Relaxed structures from a DFT study of interstitial H near the interface of amorphous Al2O3 on β-Ga2O3(-201)

They can include metastable forms and reference structures, such as a clean host or a free molecule. Learned potentials proposed many of the starting structures, and made any amorphous part.

A periodic cell (Al48Ga60HO162, charge +1), relaxed in r2SCAN:
271
Lattice="10.5862 0 0 0.3246 10.5813 0 0 0 25.3893" pbc="T T T"
Al 0.444 9.861 0.05
Ga 3.669 6.621 0.213
Ga 5.961 8.623 0.153
Ga 7.708 0.178 0.367
Ga 9.98 2.02 0.515
Ga 1.695 4.201 0.48
O 3.419 4.76 0.808
O 5.443 6.882 0.761
O 6.431 4.06 1.003
O 0.385 5.465 1.015
O 7.595 9.057 1.017
O 1.033 2.622 1.133
O 4.765 9.922 1.081
O 9.566 0.351 1.223
O 8.407 6.166 1.186
O 3.878 1.893 1.297
O 8.844 3.325 1.328
O 2.609 7.641 1.296
O 10.489 8.426 1.309
O 1.842 10.378 1.345
O 6.623 1.285 1.439
Ga 6.457 5.827 2.004
Ga 4.23 3.702 2.243
Ga 8.664 8.016 2.192
Ga 3.22 9.224 2.177
Ga 2.087 1.524 2.292
Ga 1.041 7.164 2.286
Ga 7.225 2.828 2.425
Ga 5.091 0.724 2.47
Ga 9.374 4.931 2.478
Ga 10.84 10.047 2.673
O 4.931 5.262 3.104
O 7.106 7.307 3.149
O 2.71 3.148 3.25
O 3.325 0.328 3.319
O 5.47 2.549 3.341
O 7.666 4.575 3.323
O 9.911 6.672 3.268
O 2.083 5.957 3.399
O 4.297 8.128 3.406
O 1.492 8.778 3.432
O 0.606 1.034 3.5
O 10.502 3.874 3.53
O 9.247 9.394 3.473
O 8.322 1.739 3.579
O 6.439 10.182 3.575
Ga 3.778 6.452 3.975
Ga 1.605 4.331 4.116
Ga 5.988 8.461 4.057
Ga 7.787 0.073 4.155
Ga 9.989 2.225 4.177
Ga 9.75 6.855 5.148
Ga 3.199 0.492 5.191
Ga 5.379 2.633 5.222
Ga 7.558 4.738 5.189
Ga 1.386 8.92 5.286
O 4.905 0.936 5.715
O 7.084 3.052 5.74
O 9.267 5.166 5.706
O 0.859 7.233 5.733
O 3.081 9.392 5.748
O 4.21 3.825 5.938
O 6.405 5.935 5.925
O 3.663 6.571 5.864
O 8.602 8.03 5.948
O 5.857 8.667 5.922
O 7.693 0.237 5.997
O 2.057 1.692 5.969
O 9.87 2.366 6.009
O 1.472 4.461 5.957
O 10.793 10.142 5.982
Ga 0.502 1.111 7.006
Ga 8.105 2.003 7.024
Ga 2.674 3.228 6.994
Ga 10.278 4.122 7.008
Ga 4.853 5.357 6.951
Ga 1.893 6.208 6.981
Ga 7.053 7.456 6.972
Ga 4.104 8.325 6.962
Ga 9.23 9.566 6.996
Ga 6.262 10.458 6.984
O 9.32 0.755 8.009
O 6.546 1.424 8.005
O 0.917 2.879 8.003
O 8.725 3.549 8.018
O 3.102 5 7.991
O 0.338 5.641 8.01
O 5.278 7.091 7.98
O 2.524 7.759 7.955
O 7.463 9.207 7.993
O 4.718 9.872 7.98
O 1.551 0.035 8.213
O 3.73 2.164 8.203
O 5.896 4.292 8.2
O 8.088 6.394 8.208
O 10.277 8.496 8.211
Ga 3.244 0.483 8.773
Ga 5.405 2.624 8.799
Ga 7.572 4.738 8.814
Ga 9.773 6.831 8.806
Ga 1.382 8.939 8.784
Ga 9.197 0.9 9.87
Ga 0.79 3.034 9.867
Ga 2.981 5.14 9.867
Ga 5.174 7.24 9.853
Ga 7.35 9.353 9.861
O 0.311 1.343 10.406
O 2.496 3.454 10.402
O 4.676 5.57 10.43
O 6.867 7.67 10.418
O 9.043 9.794 10.412
O 3.123 0.63 10.626
O 8.037 2.108 10.623
O 10.213 4.236 10.623
O 1.824 6.335 10.649
O 4.003 8.435 10.603
O 1.255 9.082 10.636
O 6.186 10.567 10.601
O 5.296 2.764 10.655
O 7.47 4.885 10.673
O 9.664 6.981 10.664
Ga 1.355 0.273 11.632
Ga 6.483 1.522 11.643
Ga 4.643 9.977 11.62
Ga 3.535 2.403 11.666
Ga 8.668 3.652 11.656
Ga 5.7 4.523 11.712
Ga 0.259 5.76 11.684
Ga 7.891 6.624 11.717
Ga 2.455 7.866 11.658
Ga 10.085 8.73 11.67
O 1.988 1.802 12.641
O 10.707 10.282 12.633
O 4.738 1.169 12.71
O 6.933 3.293 12.732
O 4.13 3.95 12.667
O 6.323 6.063 12.707
O 8.527 8.17 12.666
O 2.881 9.607 12.661
O 7.522 0.447 12.832
O 9.716 2.58 12.829
O 1.301 4.675 12.844
O 9.118 5.408 12.774
O 0.688 7.53 12.777
O 5.682 8.909 12.825
O 3.464 6.841 12.936
Ga 9.22 0.902 13.348
Ga 0.824 2.999 13.389
Ga 7.365 9.352 13.406
Ga 2.968 5.148 13.452
Ga 5.157 7.271 13.462
Al 2.798 9.741 14.429
Al 4.674 1.218 14.514
Al 6.886 3.386 14.527
Al 9.142 5.492 14.599
Al 0.568 7.647 14.59
O 4.456 10.16 14.938
O 6.302 1.767 15.002
O 1.3 0.248 15.148
O 8.54 3.871 15.088
O 0.192 5.979 15.111
O 2.174 8.242 15.145
O 9.085 0.999 15.186
O 0.741 2.918 15.217
O 5.667 4.535 15.202
O 7.266 9.502 15.246
O 2.883 5.057 15.26
O 8.016 6.682 15.309
O 5.334 7.381 15.308
O 3.531 2.317 15.353
O 9.992 8.765 15.382
Al 6.433 6.075 15.906
Al 1.864 1.722 16.002
Al 7.312 0.673 16.102
Al 4.064 3.907 16.093
Al 9.649 2.732 16.211
Al 5.564 9.065 16.156
Al 10.498 10.361 16.168
Al 1.363 5.171 16.438
Al 8.462 8.312 16.407
Al 2.357 8.32 16.945
O 5.657 0.141 17.067
O 0.113 1.377 17.123
O 7.981 2.236 17.113
O 10.478 4.183 17.172
O 8.738 10.206 17.221
O 1.518 6.801 17.333
O 6.754 8.103 17.325
O 3.959 9.061 17.257
O 2.646 4.189 17.428
O 6.929 5.263 17.388
O 2.612 1.041 17.542
O 1.037 9.447 17.459
O 5.092 3.535 17.665
O 9.312 7.221 17.69
Al 4.103 0.157 17.917
Al 6.97 3.431 18.091
Al 1.087 0.428 18.274
Al 8.203 5.978 18.347
Al 0.332 7.48 18.649
Al 3.81 4.149 18.717
Al 7.806 0.612 18.781
Al 10.22 4.138 18.9
O 8.466 4.293 18.989
Al 6.637 8.335 19.087
O 6.619 1.962 19.195
O 10.728 5.784 19.511
O 2.117 7.952 19.617
O 4.367 0.482 19.672
O 4.174 5.6 19.656
O 7.471 6.858 19.698
O 4.941 8.395 19.713
O 7.553 9.697 19.69
O 9.146 0.74 19.883
O 0.454 2.91 19.866
O 10.306 8.622 19.919
O 1.173 0.207 19.951
O 3.479 2.975 20
Al 3.626 7.224 20.087
Al 5.196 2.098 20.279
Al 1.935 3.097 20.813
Al 1.243 9.139 20.837
Al 9.06 9.67 20.838
Al 4.415 9.754 20.804
Al 10.539 1.31 20.884
O 5.774 3.756 20.98
Al 0.345 5.88 21.244
Al 5.022 5.348 21.336
Al 7.978 6.574 21.359
O 1.643 4.692 21.664
O 9.242 5.308 21.759
O 4.104 6.92 21.783
O 2.917 9.465 21.78
O 8.631 8.101 21.905
O 10.607 10.294 21.922
O 5.36 1.515 22.008
O 1.597 1.854 21.963
O 0.925 7.359 21.979
O 6.422 6.272 22.082
O 5.545 9.372 22.106
O 7.835 0.043 22.325
O 9.531 2.28 22.251
Al 6.175 0.124 22.742
Al 8.81 3.815 22.711
Al 5.546 3.164 22.752
O 4.264 4.477 22.786
Al 5.486 7.684 22.816
Al 9.291 0.698 23.228
Al 2.607 4.78 23.163
O 7.141 3.635 23.376
Al 8.622 8.362 23.644
Al 3.118 9.426 23.566
Al 1.753 1.716 23.683
Al 1.009 7.4 23.703
O 6.916 8.024 23.989
O 3.064 0.53 24.137
O 1.948 3.446 24.149
O 2.206 6.154 24.221
O 9.892 7.125 24.203
O 4.286 8.176 24.2
O 1.542 8.958 24.271
O 0.274 1.007 24.398
O 4.953 2.541 24.408
O 9.217 4.357 24.407
O 9.4 9.772 24.405
O 5.948 0.073 24.513
O 8.369 1.737 24.745
H 4.719 3.288 24.976
Al 7.682 3.457 25.128
Al 4.487 0.947 25.213
Al 9.58 5.816 25.301

A periodic cell (Al48Ga60HO162, charge +1), relaxed in r2SCAN:
271
Lattice="10.5862 0 0 0.3246 10.5813 0 0 0 25.3893" pbc="T T T"
Al 0.473 9.942 0.033
Ga 3.575 6.665 0.129
Ga 5.966 8.844 0.074
Ga 9.89 2.278 0.33
Ga 7.886 0.162 0.462
Ga 1.704 4.22 0.456
O 5.539 6.811 0.674
O 3.395 4.873 0.791
O 7.603 9.088 1.018
O 0.996 2.662 1.087
O 0.41 5.509 1.075
O 4.762 9.943 1.111
O 9.623 0.478 1.189
O 3.891 1.915 1.24
O 6.227 4.019 1.178
O 8.387 6.125 1.169
O 6.662 1.426 1.267
O 2.641 7.686 1.295
O 10.5 8.485 1.311
O 1.863 10.423 1.318
O 8.831 3.385 1.428
Ga 4.353 3.767 2.08
Ga 2.085 1.599 2.242
Ga 6.548 5.794 2.189
Ga 8.702 8.023 2.177
Ga 3.214 9.28 2.194
Ga 1.051 7.185 2.265
Ga 5.081 0.797 2.429
Ga 7.296 2.866 2.496
Ga 9.431 4.93 2.49
Ga 10.859 10.107 2.641
O 2.779 3.222 3.143
O 4.942 5.319 3.122
O 7.124 7.369 3.144
O 3.333 0.384 3.3
O 5.522 2.528 3.336
O 9.904 6.707 3.26
O 7.691 4.631 3.385
O 2.092 6.02 3.42
O 4.324 8.164 3.378
O 1.51 8.823 3.411
O 9.265 9.44 3.439
O 0.651 1.067 3.495
O 6.477 10.248 3.498
O 8.355 1.744 3.599
O 10.553 3.909 3.576
Ga 3.789 6.501 3.978
Ga 5.997 8.541 4.035
Ga 1.685 4.351 4.091
Ga 7.809 0.088 4.174
Ga 10.034 2.25 4.172
Ga 9.767 6.881 5.144
Ga 3.206 0.523 5.17
Ga 5.39 2.646 5.205
Ga 7.585 4.756 5.26
Ga 1.395 8.953 5.266
O 4.916 0.95 5.707
O 7.097 3.062 5.744
O 9.296 5.197 5.724
O 0.871 7.269 5.729
O 3.094 9.42 5.729
O 4.234 3.846 5.931
O 1.512 4.487 5.943
O 6.419 5.965 5.935
O 3.681 6.607 5.866
O 8.614 8.058 5.939
O 5.874 8.707 5.901
O 7.699 0.253 6.004
O 2.071 1.721 5.959
O 9.885 2.386 6.008
O 10.8 10.169 5.973
Ga 0.516 1.133 6.999
Ga 8.121 2.021 7.03
Ga 2.695 3.253 6.987
Ga 10.307 4.139 7.005
Ga 4.865 5.382 6.953
Ga 1.91 6.232 6.969
Ga 7.065 7.489 6.97
Ga 4.111 8.353 6.953
Ga 9.245 9.585 6.999
Ga 6.268 10.484 6.987
O 2.536 7.783 7.949
O 9.331 0.772 8.009
O 6.558 1.443 8.007
O 0.933 2.898 7.999
O 8.74 3.575 8.01
O 3.122 5.024 7.987
O 0.363 5.66 8.006
O 5.29 7.123 7.975
O 7.47 9.225 7.992
O 4.725 9.893 7.975
O 1.561 0.055 8.204
O 3.743 2.184 8.197
O 5.912 4.314 8.198
O 8.102 6.415 8.203
O 10.288 8.514 8.209
Ga 3.252 0.506 8.771
Ga 5.417 2.646 8.798
Ga 7.588 4.76 8.815
Ga 9.79 6.845 8.802
Ga 1.394 8.959 8.781
Ga 5.179 7.254 9.849
Ga 9.204 0.91 9.871
Ga 0.797 3.044 9.865
Ga 2.988 5.153 9.863
Ga 7.354 9.363 9.861
O 0.319 1.353 10.402
O 2.503 3.466 10.397
O 4.684 5.583 10.426
O 6.873 7.679 10.416
O 9.049 9.803 10.409
O 3.127 0.641 10.623
O 8.041 2.117 10.622
O 10.217 4.243 10.62
O 1.829 6.344 10.649
O 4.007 8.445 10.603
O 1.26 9.093 10.632
O 6.189 10.576 10.599
O 5.3 2.775 10.654
O 7.476 4.895 10.673
O 9.671 6.991 10.66
Ga 1.358 0.281 11.632
Ga 6.486 1.53 11.643
Ga 4.646 9.986 11.621
Ga 3.537 2.413 11.665
Ga 8.671 3.659 11.658
Ga 5.702 4.531 11.711
Ga 0.263 5.767 11.683
Ga 7.893 6.632 11.715
Ga 2.459 7.874 11.657
Ga 10.088 8.736 11.668
O 1.989 1.811 12.639
O 10.709 10.288 12.629
O 4.736 1.172 12.708
O 6.933 3.296 12.73
O 4.13 3.959 12.664
O 6.325 6.069 12.705
O 8.53 8.176 12.665
O 2.88 9.612 12.662
O 7.523 0.448 12.829
O 9.718 2.582 12.828
O 1.302 4.681 12.844
O 9.12 5.413 12.77
O 0.687 7.535 12.776
O 5.684 8.914 12.824
O 3.464 6.847 12.937
Ga 9.22 0.904 13.349
Ga 0.825 3.005 13.392
Ga 7.367 9.355 13.411
Ga 2.968 5.155 13.454
Ga 5.159 7.276 13.461
Al 2.79 9.736 14.432
Al 4.666 1.211 14.512
Al 6.882 3.379 14.528
Al 9.136 5.491 14.596
Al 0.559 7.643 14.591
O 4.449 10.153 14.939
O 6.295 1.759 14.996
O 1.293 0.247 15.146
O 8.538 3.87 15.077
O 0.186 5.975 15.11
O 2.163 8.236 15.149
O 9.08 0.988 15.185
O 0.736 2.921 15.22
O 5.661 4.527 15.201
O 2.878 5.053 15.263
O 8.008 6.677 15.31
O 5.329 7.376 15.307
O 7.26 9.493 15.251
O 3.523 2.309 15.35
O 9.983 8.757 15.39
Al 6.426 6.068 15.908
Al 1.855 1.719 16.005
Al 7.304 0.672 16.107
Al 4.058 3.899 16.088
Al 9.637 2.73 16.21
Al 5.557 9.056 16.159
Al 10.493 10.355 16.169
Al 1.351 5.158 16.437
Al 8.453 8.297 16.414
Al 2.338 8.311 16.951
O 5.644 0.131 17.064
O 0.102 1.374 17.124
O 7.968 2.245 17.083
O 10.465 4.178 17.178
O 8.72 10.2 17.232
O 1.502 6.785 17.344
O 6.742 8.085 17.333
O 3.944 9.051 17.259
O 2.634 4.172 17.425
O 6.916 5.251 17.388
O 2.601 1.04 17.547
O 1.031 9.45 17.455
O 5.082 3.518 17.662
O 9.299 7.197 17.698
Al 4.09 0.147 17.911
Al 6.963 3.41 18.084
Al 1.075 0.425 18.277
Al 8.193 5.951 18.354
Al 3.797 4.123 18.712
Al 0.312 7.433 18.671
Al 7.779 0.557 18.8
Al 10.2 4.11 18.907
O 8.448 4.265 18.987
Al 6.617 8.283 19.1
O 6.607 1.929 19.177
O 10.692 5.751 19.546
O 2.088 7.917 19.631
O 4.353 0.453 19.668
O 4.161 5.568 19.66
O 7.466 6.814 19.719
O 4.914 8.348 19.717
O 7.524 9.648 19.706
O 9.117 0.694 19.897
O 0.44 2.878 19.858
O 10.276 8.585 19.923
O 1.146 0.177 19.953
O 3.479 2.954 20.003
Al 3.594 7.184 20.096
Al 5.196 2.081 20.274
Al 1.922 3.069 20.803
Al 1.209 9.11 20.839
Al 4.388 9.72 20.786
Al 10.507 1.281 20.89
Al 9.035 9.614 20.853
O 5.805 3.737 20.984
Al 5.014 5.311 21.331
Al 0.315 5.823 21.287
Al 7.976 6.498 21.385
O 1.651 4.66 21.664
O 9.231 5.245 21.844
O 4.071 6.879 21.794
O 2.896 9.434 21.774
O 1.561 1.83 21.948
O 8.608 8.04 21.939
O 10.583 10.242 21.923
O 5.373 1.502 21.982
O 0.877 7.327 21.994
O 6.395 6.25 22.083
O 5.515 9.332 22.095
O 9.483 2.211 22.245
O 8.125 10.548 22.337
Al 6.138 0.098 22.721
Al 5.604 3.164 22.764
O 4.287 4.444 22.787
Al 5.458 7.654 22.788
Al 8.889 3.743 22.895
Al 9.255 0.642 23.211
Al 2.629 4.753 23.157
O 7.194 3.721 23.51
Al 3.086 9.419 23.553
Al 1.72 1.725 23.666
Al 0.938 7.383 23.717
Al 8.604 8.296 23.683
O 6.879 7.933 24.03
O 3.035 0.539 24.105
O 2.054 3.408 24.154
O 2.165 6.142 24.194
O 9.839 7.037 24.25
O 4.257 8.142 24.213
O 1.521 8.944 24.27
O 0.231 1.026 24.361
O 5.267 2.452 24.417
O 9.755 4.131 24.421
O 9.408 9.726 24.416
O 6.144 10.528 24.474
O 8.258 1.672 24.693
Al 4.46 1.022 25.127
Al 6.828 2.877 25.153
Al 9.591 5.646 25.307
H 6.084 6.503 25.314

A periodic cell (Al48Ga60HO162, charge +1), relaxed in r2SCAN:
271
Lattice="10.5862 0 0 0.3246 10.5813 0 0 0 25.3893" pbc="T T T"
Al 0.476 9.934 0.02
Ga 5.969 8.699 0.112
Ga 3.659 6.691 0.208
Ga 9.892 2.25 0.326
H 5.425 4.462 0.298
Ga 7.843 0.125 0.402
Ga 1.691 4.244 0.42
O 3.402 4.837 0.842
O 5.433 6.959 0.795
O 6.175 4.214 0.866
O 0.969 2.692 1.101
O 0.391 5.506 1.07
O 7.595 9.085 1.056
O 4.767 9.977 1.109
O 9.595 0.471 1.181
O 8.39 6.143 1.157
O 6.673 1.492 1.262
O 3.874 1.946 1.262
O 8.685 3.365 1.326
O 2.599 7.695 1.296
O 10.489 8.491 1.312
O 1.852 10.429 1.314
Ga 6.44 5.955 2.061
Ga 2.046 1.577 2.226
Ga 4.189 3.75 2.249
Ga 8.699 8.022 2.178
Ga 3.209 9.275 2.178
Ga 1.028 7.184 2.255
Ga 5.05 0.789 2.422
Ga 9.343 4.945 2.451
Ga 7.329 2.783 2.562
Ga 10.835 10.095 2.628
O 4.92 5.305 3.123
O 2.686 3.179 3.242
O 7.122 7.369 3.179
O 3.313 0.388 3.301
O 5.503 2.572 3.307
O 7.596 4.602 3.294
O 9.88 6.698 3.257
O 2.068 6.007 3.408
O 4.292 8.176 3.405
O 1.488 8.824 3.412
O 0.634 1.051 3.493
O 10.465 3.899 3.53
O 9.265 9.415 3.462
O 6.463 10.265 3.502
O 8.374 1.696 3.626
Ga 3.762 6.503 3.978
Ga 5.974 8.551 4.032
Ga 1.577 4.377 4.094
Ga 7.804 0.043 4.195
Ga 10.041 2.233 4.194
Ga 9.732 6.893 5.137
Ga 3.172 0.532 5.167
Ga 5.366 2.654 5.212
Ga 7.534 4.777 5.184
Ga 1.362 8.963 5.26
O 4.89 0.959 5.69
O 7.081 3.073 5.703
O 9.245 5.199 5.686
O 0.839 7.274 5.722
O 3.06 9.431 5.737
O 4.201 3.853 5.922
O 1.455 4.494 5.941
O 6.386 5.972 5.918
O 3.648 6.61 5.864
O 8.588 8.071 5.943
O 5.851 8.72 5.9
O 7.675 0.259 6.013
O 2.038 1.725 5.966
O 9.864 2.396 6.015
O 10.772 10.18 5.98
Ga 4.836 5.39 6.945
Ga 0.491 1.139 7.017
Ga 8.093 2.035 7.023
Ga 2.66 3.26 6.984
Ga 10.264 4.153 6.999
Ga 1.876 6.243 6.969
Ga 7.038 7.494 6.964
Ga 4.083 8.363 6.951
Ga 9.221 9.594 7.014
Ga 6.243 10.49 6.986
O 2.512 7.787 7.949
O 9.305 0.784 8.014
O 6.526 1.463 7.988
O 0.905 2.909 8.002
O 8.706 3.585 8.001
O 3.089 5.027 7.979
O 0.322 5.672 7.994
O 5.267 7.129 7.968
O 7.448 9.234 7.996
O 4.701 9.903 7.971
O 1.54 0.059 8.213
O 3.718 2.191 8.191
O 5.884 4.32 8.185
O 8.076 6.423 8.196
O 10.268 8.521 8.213
Ga 3.231 0.514 8.773
Ga 5.389 2.656 8.798
Ga 7.558 4.77 8.81
Ga 9.759 6.855 8.805
Ga 1.375 8.962 8.787
Ga 5.168 7.258 9.847
Ga 9.193 0.914 9.878
Ga 0.786 3.049 9.868
Ga 2.976 5.156 9.861
Ga 7.344 9.367 9.867
O 0.311 1.355 10.402
O 2.495 3.468 10.394
O 4.675 5.584 10.417
O 6.863 7.681 10.412
O 9.041 9.805 10.409
O 5.855 0.002 10.598
O 3.119 0.645 10.625
O 8.03 2.123 10.621
O 10.207 4.249 10.619
O 1.819 6.349 10.646
O 3.998 8.45 10.601
O 1.252 9.095 10.636
O 5.29 2.78 10.652
O 7.464 4.899 10.669
O 9.659 6.995 10.661
Ga 1.352 0.285 11.636
Ga 6.479 1.535 11.646
Ga 4.64 9.989 11.623
Ga 3.53 2.417 11.667
Ga 8.663 3.664 11.658
Ga 5.695 4.537 11.712
Ga 0.256 5.771 11.683
Ga 7.886 6.637 11.717
Ga 2.453 7.877 11.659
Ga 10.082 8.741 11.673
O 1.984 1.815 12.637
O 10.704 10.292 12.629
O 4.734 1.177 12.709
O 6.929 3.303 12.731
O 4.125 3.964 12.662
O 6.318 6.074 12.701
O 8.523 8.18 12.663
O 2.878 9.615 12.662
O 7.521 0.452 12.826
O 9.714 2.585 12.823
O 1.299 4.683 12.84
O 9.116 5.418 12.769
O 0.686 7.538 12.778
O 5.682 8.915 12.821
O 3.463 6.848 12.935
Ga 9.216 0.909 13.351
Ga 0.82 3.009 13.392
Ga 7.363 9.36 13.414
Ga 2.964 5.157 13.457
Ga 5.156 7.279 13.467
Al 2.8 9.737 14.434
Al 4.675 1.214 14.516
Al 6.89 3.384 14.532
Al 9.145 5.495 14.597
Al 0.571 7.643 14.597
O 4.459 10.155 14.937
O 6.305 1.762 14.995
O 1.303 0.249 15.143
O 8.55 3.873 15.073
O 0.197 5.974 15.11
O 9.09 0.987 15.185
O 0.743 2.919 15.218
O 5.671 4.535 15.204
O 2.177 8.236 15.151
O 2.884 5.051 15.264
O 8.019 6.681 15.311
O 5.338 7.378 15.31
O 7.27 9.496 15.253
O 3.533 2.313 15.351
O 9.996 8.758 15.391
Al 6.439 6.074 15.918
Al 1.866 1.719 16.006
Al 7.314 0.675 16.111
Al 4.072 3.9 16.095
Al 9.649 2.732 16.211
Al 5.57 9.058 16.164
Al 10.507 10.356 16.169
Al 1.368 5.159 16.443
Al 8.469 8.296 16.418
Al 2.357 8.311 16.955
O 5.657 0.133 17.062
O 0.118 1.374 17.123
O 7.984 2.25 17.074
O 10.488 4.177 17.181
O 8.734 10.199 17.231
O 1.519 6.786 17.34
O 6.758 8.079 17.333
O 3.963 9.052 17.262
O 2.661 4.179 17.432
O 6.94 5.244 17.388
O 2.618 1.039 17.545
O 1.05 9.451 17.452
O 5.106 3.511 17.663
O 9.321 7.192 17.698
Al 4.106 0.147 17.917
Al 6.984 3.403 18.087
Al 1.092 0.423 18.277
Al 8.22 5.94 18.352
Al 3.827 4.116 18.721
Al 0.338 7.422 18.673
Al 7.805 0.543 18.808
Al 10.229 4.102 18.913
O 8.476 4.255 18.988
Al 6.641 8.269 19.105
O 6.636 1.916 19.177
O 10.727 5.743 19.547
O 2.124 7.903 19.632
O 4.381 0.442 19.672
O 4.196 5.556 19.672
O 7.492 6.801 19.715
O 4.943 8.335 19.725
O 7.556 9.632 19.703
O 9.154 0.68 19.89
O 0.476 2.872 19.861
O 10.317 8.576 19.921
O 1.182 0.169 19.95
O 3.509 2.939 20.005
Al 3.627 7.17 20.116
Al 5.227 2.061 20.283
Al 1.957 3.062 20.811
Al 1.25 9.1 20.84
Al 9.069 9.597 20.848
Al 4.426 9.71 20.796
Al 10.546 1.268 20.887
O 5.829 3.716 20.985
Al 5.053 5.296 21.345
Al 0.359 5.822 21.289
Al 8.008 6.485 21.38
O 1.694 4.655 21.671
O 9.275 5.236 21.834
O 4.103 6.855 21.814
O 2.928 9.431 21.774
O 8.66 8.022 21.916
O 10.62 10.23 21.919
O 5.414 1.474 21.992
O 1.6 1.819 21.952
O 0.932 7.316 22.006
O 6.433 6.236 22.083
O 5.546 9.32 22.104
O 9.532 2.197 22.235
O 8.161 10.528 22.327
Al 6.178 0.065 22.75
Al 5.648 3.134 22.762
O 4.335 4.421 22.81
Al 5.501 7.638 22.822
Al 8.942 3.733 22.868
Al 9.289 0.626 23.196
Al 2.678 4.759 23.164
O 7.253 3.679 23.468
Al 3.123 9.42 23.556
Al 1.759 1.716 23.669
Al 0.994 7.37 23.732
Al 8.638 8.289 23.657
O 6.93 7.966 24.002
O 3.084 0.542 24.112
O 2.085 3.404 24.154
O 2.21 6.121 24.238
O 9.88 7.037 24.235
O 4.28 8.163 24.203
O 1.55 8.947 24.271
O 0.265 1.02 24.365
O 5.338 2.439 24.435
O 9.774 4.127 24.418
O 9.433 9.711 24.409
O 6.23 10.514 24.522
O 8.298 1.622 24.648
Al 6.957 2.837 25.11
Al 4.513 1.006 25.151
Al 9.588 5.658 25.282
